Relaxed surfaces of GaAlN2 (P-4m2)

Miller indices refer to the conventional cell with roughly a = 3.1 Å, c = 39.8 Å. A slab's termination, or an adsorbate's site, needn't be the most stable one. Unless it was free, the lattice is the bulk crystal's, which may come from another functional.

A (100) slab (36 Al, 36 Ga and 72 N atoms), relaxed in r2SCAN with the first 72 atoms held:
144
Lattice="3.1368 0 0 0 39.8666 0 0 0 24.9188" pbc="T T F"
Ga 0 0 10.107
N 1.568 1.141 10.107
Ga 0 4.563 10.107
N 1.568 5.704 10.107
Ga 0 9.127 10.107
N 1.568 10.28 10.107
Al 0 13.487 10.107
N 1.568 14.561 10.107
Al 0 17.784 10.107
N 1.568 18.859 10.107
Al 0 22.082 10.107
N 1.568 23.157 10.107
Al 0 26.38 10.107
N 1.568 27.454 10.107
Ga 0 30.739 10.107
N 1.568 31.882 10.107
Ga 0 35.304 10.107
N 1.568 36.444 10.107
Ga 1.568 2.281 11.675
N 0 3.422 11.675
Ga 1.568 6.844 11.675
N 0 7.985 11.675
Al 1.568 11.34 11.675
N 0 12.412 11.675
Al 1.568 15.636 11.675
N 0 16.71 11.675
Al 1.568 19.933 11.675
N 0 21.008 11.675
Al 1.568 24.231 11.675
N 0 25.305 11.675
Al 1.568 28.527 11.675
N 0 29.587 11.675
Ga 1.568 33.022 11.675
N 0 34.163 11.675
Ga 1.568 37.585 11.675
N 0 38.726 11.675
Ga 0 0 13.244
N 1.568 1.141 13.244
Ga 0 4.563 13.244
N 1.568 5.704 13.244
Ga 0 9.127 13.244
N 1.568 10.28 13.244
Al 0 13.487 13.244
N 1.568 14.561 13.244
Al 0 17.784 13.244
N 1.568 18.859 13.244
Al 0 22.082 13.244
N 1.568 23.157 13.244
Al 0 26.38 13.244
N 1.568 27.454 13.244
Ga 0 30.739 13.244
N 1.568 31.882 13.244
Ga 0 35.304 13.244
N 1.568 36.444 13.244
Ga 1.568 2.281 14.812
N 0 3.422 14.812
Ga 1.568 6.844 14.812
N 0 7.985 14.812
Al 1.568 11.34 14.812
N 0 12.412 14.812
Al 1.568 15.636 14.812
N 0 16.71 14.812
Al 1.568 19.933 14.812
N 0 21.008 14.812
Al 1.568 24.231 14.812
N 0 25.305 14.812
Al 1.568 28.527 14.812
N 0 29.587 14.812
Ga 1.568 33.022 14.812
N 0 34.163 14.812
Ga 1.568 37.585 14.812
N 0 38.726 14.812
N 1.568 1.127 6.913
N 1.568 5.686 6.91
N 1.568 31.869 6.913
N 1.568 36.431 6.913
N 1.568 10.259 6.989
N 1.568 14.503 7.023
N 1.568 18.803 7.023
N 1.568 23.102 7.023
N 1.568 27.379 7.022
Ga 0 0.201 7.14
Ga 0 4.761 7.138
Ga 0 35.506 7.141
Ga 0 9.326 7.157
Al 0 13.667 7.185
Al 0 17.968 7.188
Al 0 22.266 7.187
Al 0 26.548 7.184
Ga 0 30.943 7.15
Ga 1.568 2.276 8.469
N 0 3.405 8.503
Ga 1.568 6.833 8.469
N 0 7.958 8.504
Al 1.568 11.346 8.512
N 0 12.388 8.544
Al 1.568 15.638 8.51
N 0 16.686 8.542
Al 1.568 19.936 8.511
N 0 20.984 8.542
Al 1.568 24.232 8.513
N 0 25.277 8.547
Al 1.568 28.527 8.491
N 0 29.577 8.51
Ga 1.568 33.018 8.47
N 0 34.147 8.503
Ga 1.568 37.58 8.469
N 0 38.709 8.503
N 1.568 1.124 16.416
N 1.568 5.692 16.421
Ga 0 9.123 16.43
N 1.568 10.249 16.385
Al 0 13.49 16.408
N 1.568 14.537 16.377
Al 0 17.787 16.408
N 1.568 18.835 16.377
Al 0 22.085 16.408
N 1.568 23.134 16.377
Al 0 26.388 16.408
N 1.568 27.439 16.378
N 1.568 31.865 16.419
Ga 0 35.3 16.448
N 1.568 36.429 16.416
Ga 0 39.861 16.449
Ga 0 4.56 16.452
Ga 0 30.731 16.454
Al 1.568 11.524 17.742
Al 1.568 15.819 17.731
Al 1.568 20.117 17.731
Al 1.568 24.417 17.73
Al 1.568 28.706 17.75
Ga 1.568 2.483 17.778
Ga 1.568 7.058 17.776
Ga 1.568 33.228 17.776
Ga 1.568 37.787 17.779
N 0 12.359 17.898
N 0 16.654 17.896
N 0 20.952 17.896
N 0 25.253 17.894
N 0 3.408 18.006
N 0 7.988 18.004
N 0 29.528 17.968
N 0 34.153 18.007
N 0 38.713 18.007

A (001) slab (18 Al, 18 Ga and 36 N atoms), relaxed in r2SCAN:
72
Lattice="4.4361 0 0 0 4.4361 0 0 0 53.8066" pbc="T T F"
Ga 0 0 7.49
N 1.176 1.176 8.089
N 3.26 3.26 8.089
Ga 2.218 0 9.241
Ga 0 2.218 9.241
N 3.323 1.113 10.395
N 1.113 3.323 10.395
Ga 0 0 11.532
Ga 2.218 2.218 11.536
N 1.108 1.108 12.676
N 3.328 3.328 12.676
Ga 2.218 0 13.816
Ga 0 2.218 13.816
N 3.327 1.109 14.956
N 1.109 3.327 14.956
Ga 0 0 16.098
Ga 2.218 2.218 16.099
N 1.109 1.109 17.251
N 3.327 3.327 17.251
Al 2.218 0 18.311
Al 0 2.218 18.311
N 3.327 1.109 19.383
N 1.109 3.327 19.383
Al 0 0 20.457
Al 2.218 2.218 20.457
N 1.109 1.109 21.531
N 3.327 3.327 21.531
Al 2.218 0 22.606
Al 0 2.218 22.606
N 3.327 1.109 23.68
N 1.109 3.327 23.68
Al 0 0 24.754
Al 2.218 2.218 24.754
N 1.109 1.109 25.829
N 3.327 3.327 25.829
Al 2.218 0 26.903
Al 0 2.218 26.903
N 3.327 1.109 27.978
N 1.109 3.327 27.978
Al 0 0 29.052
Al 2.218 2.218 29.052
N 1.109 1.109 30.127
N 3.327 3.327 30.127
Al 2.218 0 31.201
Al 0 2.218 31.201
N 3.327 1.109 32.275
N 1.109 3.327 32.275
Al 0 0 33.35
Al 2.218 2.218 33.35
N 1.109 1.109 34.424
N 3.327 3.327 34.424
Al 2.218 0 35.496
Al 0 2.218 35.496
N 3.327 1.109 36.556
N 1.109 3.327 36.556
Ga 0 0 37.708
Ga 2.218 2.218 37.708
N 1.109 1.109 38.85
N 3.327 3.327 38.85
Ga 2.218 0 39.991
Ga 0 2.218 39.991
N 3.326 1.11 41.131
N 1.11 3.326 41.131
Ga 0 0 42.271
Ga 2.218 2.218 42.274
N 1.105 1.105 43.411
N 3.331 3.331 43.411
Ga 2.218 0 44.566
Ga 0 2.218 44.566
N 3.394 1.042 45.718
N 1.042 3.394 45.718
Ga 2.218 2.218 46.317

A (101) slab (36 Al, 36 Ga and 72 N atoms), relaxed in r2SCAN with the first 52 atoms held:
144
Lattice="3.1368 0 0 0 39.9898 0 0 0 26.4898" pbc="T T F"
Ga 1.568 1.905 11.124
Al 0 21.768 11.113
N 0 3.043 11.213
N 1.568 22.839 11.198
Ga 1.568 6.454 11.482
Al 0 26.053 11.45
N 1.568 27.124 11.535
N 0 7.591 11.571
Al 1.568 10.936 11.834
Ga 0 30.399 11.792
N 0 12.005 11.918
N 1.568 31.537 11.882
Al 1.568 15.218 12.171
Ga 0 34.949 12.15
N 1.568 36.086 12.24
N 0 16.29 12.256
Al 1.568 19.503 12.508
Ga 0 39.498 12.508
N 1.568 0.645 12.598
N 0 20.574 12.593
Al 1.568 23.787 12.845
Ga 0 4.057 12.866
N 0 24.858 12.93
N 1.568 5.194 12.956
Ga 0 8.607 13.224
Al 1.568 28.07 13.182
N 1.568 9.756 13.315
N 0 29.127 13.266
Ga 1.568 32.551 13.535
Al 0 12.953 13.566
N 0 33.689 13.625
N 1.568 14.024 13.651
Al 0 17.238 13.903
Ga 1.568 37.1 13.893
N 1.568 18.309 13.988
N 0 38.237 13.982
Al 0 21.522 14.24
Ga 1.568 1.659 14.251
N 0 2.797 14.34
N 1.568 22.593 14.325
Ga 1.568 6.208 14.609
Al 0 25.807 14.578
N 0 7.345 14.698
N 1.568 26.878 14.662
Ga 0 30.153 14.92
Al 1.568 10.69 14.961
N 0 11.759 15.046
N 1.568 31.291 15.009
Al 1.568 14.972 15.298
Ga 0 34.703 15.278
N 0 16.043 15.383
N 1.568 35.84 15.367
Ga 0 9.334 7.141
N 1.568 10.258 7.067
N 0 34.184 7.274
Ga 1.568 33.272 7.41
N 1.568 14.474 7.457
Al 0 13.639 7.564
N 0 38.745 7.639
N 1.568 18.741 7.784
Ga 1.568 37.815 7.805
Al 0 17.897 7.897
N 0 3.31 8.006
N 1.568 23.036 8.112
Ga 1.568 2.353 8.16
Al 0 22.182 8.216
N 0 7.785 8.303
Ga 1.568 6.735 8.445
N 1.568 27.304 8.437
Al 0 26.437 8.538
N 1.568 31.727 8.591
Al 1.568 11.228 8.684
N 0 12.241 8.806
Ga 0 30.708 8.801
Ga 0 35.242 8.92
Al 1.568 15.487 9.037
N 1.568 36.334 9.045
N 0 16.519 9.15
Ga 0 39.764 9.297
N 1.568 0.897 9.405
Al 1.568 19.754 9.358
N 0 20.8 9.461
Ga 0 4.267 9.691
Al 1.568 24.027 9.7
N 1.568 5.426 9.779
N 0 25.084 9.799
Al 1.568 28.277 10.023
Ga 0 8.875 10.145
N 0 29.367 10.09
N 1.568 9.995 10.157
N 0 33.944 10.43
Al 0 13.215 10.48
N 1.568 14.271 10.528
Ga 1.568 32.838 10.459
Al 0 17.493 10.813
Ga 1.568 37.358 10.776
N 0 38.497 10.813
N 1.568 18.559 10.862
Al 1.568 19.267 15.617
N 1.568 0.402 15.728
N 0 20.328 15.698
Ga 0 39.261 15.656
Ga 0 3.863 16.016
Al 1.568 23.56 15.951
N 0 24.613 16.03
N 1.568 4.962 16.078
Al 1.568 27.879 16.301
Ga 0 8.32 16.426
N 1.568 9.484 16.408
N 0 28.893 16.365
Al 0 12.694 16.734
N 0 33.422 16.745
N 1.568 13.755 16.764
Ga 1.568 32.261 16.752
Al 0 16.999 17.059
N 1.568 18.048 17.091
Ga 1.568 36.842 17.11
N 0 37.968 17.14
Al 0 21.292 17.382
N 1.568 22.331 17.418
Ga 1.568 1.44 17.462
N 0 2.54 17.493
Al 0 25.596 17.715
N 1.568 26.623 17.749
N 0 7.111 17.832
Ga 1.568 6.099 17.945
Al 1.568 10.61 17.883
N 0 11.45 18.11
N 1.568 31.022 18.129
Al 1.568 14.922 18.219
Ga 0 34.645 18.228
Ga 0 30.011 18.254
N 0 15.749 18.443
Al 1.568 19.221 18.544
N 1.568 35.554 18.538
Ga 0 39.23 18.611
N 0 20.039 18.767
N 1.568 0.133 18.896
Al 1.568 23.515 18.869
Ga 0 3.822 18.96
N 0 24.324 19.09
Al 1.568 27.789 19.221
N 1.568 4.681 19.266
N 0 28.55 19.518

A (102) slab (36 Al, 36 Ga and 72 N atoms), relaxed in r2SCAN with the first 68 atoms held:
144
Lattice="3.1368 0 0 0 40.3572 0 0 0 28.1918" pbc="T T F"
N 1.568 36.001 11.217
Ga 1.568 6.03 11.263
N 0 7.156 11.44
Al 0 17.081 11.414
Al 1.568 27.936 11.535
N 1.568 18.142 11.581
N 0 28.983 11.7
Ga 0 39.382 11.748
N 1.568 0.152 11.926
Al 1.568 10.471 11.962
N 0 11.53 12.129
Al 0 21.326 12.083
N 1.568 22.387 12.25
Ga 1.568 32.377 12.234
N 0 33.504 12.411
Ga 0 3.532 12.458
N 1.568 4.659 12.635
Al 1.568 14.714 12.63
N 0 15.775 12.797
Al 0 25.572 12.751
N 1.568 26.633 12.918
Ga 1.568 36.884 12.943
N 0 38.011 13.12
Ga 0 8.041 13.167
N 1.568 9.18 13.347
Al 1.568 18.96 13.298
Ga 0 29.878 13.428
N 0 20.021 13.465
N 1.568 31.007 13.606
Ga 1.568 1.035 13.652
N 0 2.162 13.83
Al 0 12.347 13.845
N 1.568 13.409 14.012
Al 1.568 23.205 13.966
N 0 24.266 14.133
Ga 0 34.387 14.138
N 1.568 35.514 14.315
Ga 1.568 5.542 14.362
N 0 6.669 14.539
Al 0 16.593 14.513
Al 1.568 27.449 14.634
N 1.568 17.654 14.68
N 0 28.496 14.798
Ga 0 38.894 14.847
N 1.568 40.021 15.024
Al 1.568 9.983 15.061
N 0 11.042 15.227
Al 0 20.838 15.181
N 1.568 21.9 15.348
Ga 1.568 31.889 15.333
N 0 33.016 15.51
Ga 0 3.045 15.556
N 1.568 4.171 15.734
Al 1.568 14.227 15.728
Al 0 25.084 15.849
N 0 15.288 15.895
N 1.568 26.145 16.016
Ga 1.568 36.397 16.042
N 0 37.524 16.219
Ga 0 7.553 16.266
N 1.568 8.692 16.445
Al 1.568 18.472 16.397
Ga 0 29.39 16.527
N 0 19.533 16.564
N 1.568 30.519 16.705
Ga 1.568 0.547 16.751
N 0 1.674 16.928
Al 0 11.86 16.944
Ga 0 9.24 7.167
N 1.568 10.166 7.156
Al 0 13.483 7.905
N 1.568 14.321 7.859
N 0 7.599 8.173
Ga 1.568 6.547 8.334
N 1.568 18.569 8.523
Al 0 17.722 8.561
Al 1.568 11.003 8.845
Ga 0 3.941 9.004
N 0 12 9.045
Al 0 21.964 9.228
N 1.568 22.82 9.19
Ga 1.568 33.087 9.299
N 0 34.013 9.264
N 1.568 5.137 9.524
Al 1.568 15.216 9.509
N 0 16.238 9.692
Al 0 26.217 9.9
N 1.568 27.092 9.871
N 0 38.523 9.997
Ga 0 8.542 10.124
Ga 1.568 37.57 10.075
N 1.568 9.657 10.215
Al 1.568 19.455 10.177
N 1.568 31.437 10.339
N 0 20.487 10.359
Ga 0 30.378 10.442
N 0 2.628 10.603
Ga 1.568 1.614 10.746
Al 0 12.85 10.787
Al 1.568 23.695 10.845
N 1.568 13.897 10.911
N 0 24.743 11.023
Ga 0 34.906 11.006
Al 1.568 22.736 17.047
N 1.568 12.901 17.075
N 0 23.779 17.205
Ga 0 33.896 17.264
N 1.568 35.028 17.407
N 0 6.199 17.549
Ga 1.568 5.152 17.594
Al 0 16.098 17.649
Al 1.568 27.011 17.727
N 1.568 17.141 17.769
N 0 28.017 17.872
Al 1.568 9.716 17.986
Ga 0 38.423 17.973
N 1.568 39.517 18.113
N 0 10.538 18.257
Al 0 20.367 18.308
N 1.568 21.401 18.421
Ga 1.568 31.352 18.516
Al 1.568 13.928 18.634
N 0 32.499 18.62
N 1.568 3.623 18.69
Ga 0 2.591 18.763
N 0 14.733 18.921
Al 0 24.628 18.959
N 1.568 25.649 19.073
Ga 1.568 35.897 19.225
Al 1.568 18.208 19.304
N 0 36.999 19.342
N 0 19.005 19.589
Ga 0 28.97 19.83
N 1.568 29.985 19.776
N 0 1.101 19.912
Ga 1.568 0.099 20.01
Al 1.568 22.471 19.958
N 0 23.261 20.239
Ga 0 33.62 20.189
Al 1.568 26.688 20.636
N 1.568 34.496 20.554
Ga 0 38.14 20.912
N 0 27.424 20.989
N 1.568 38.985 21.267
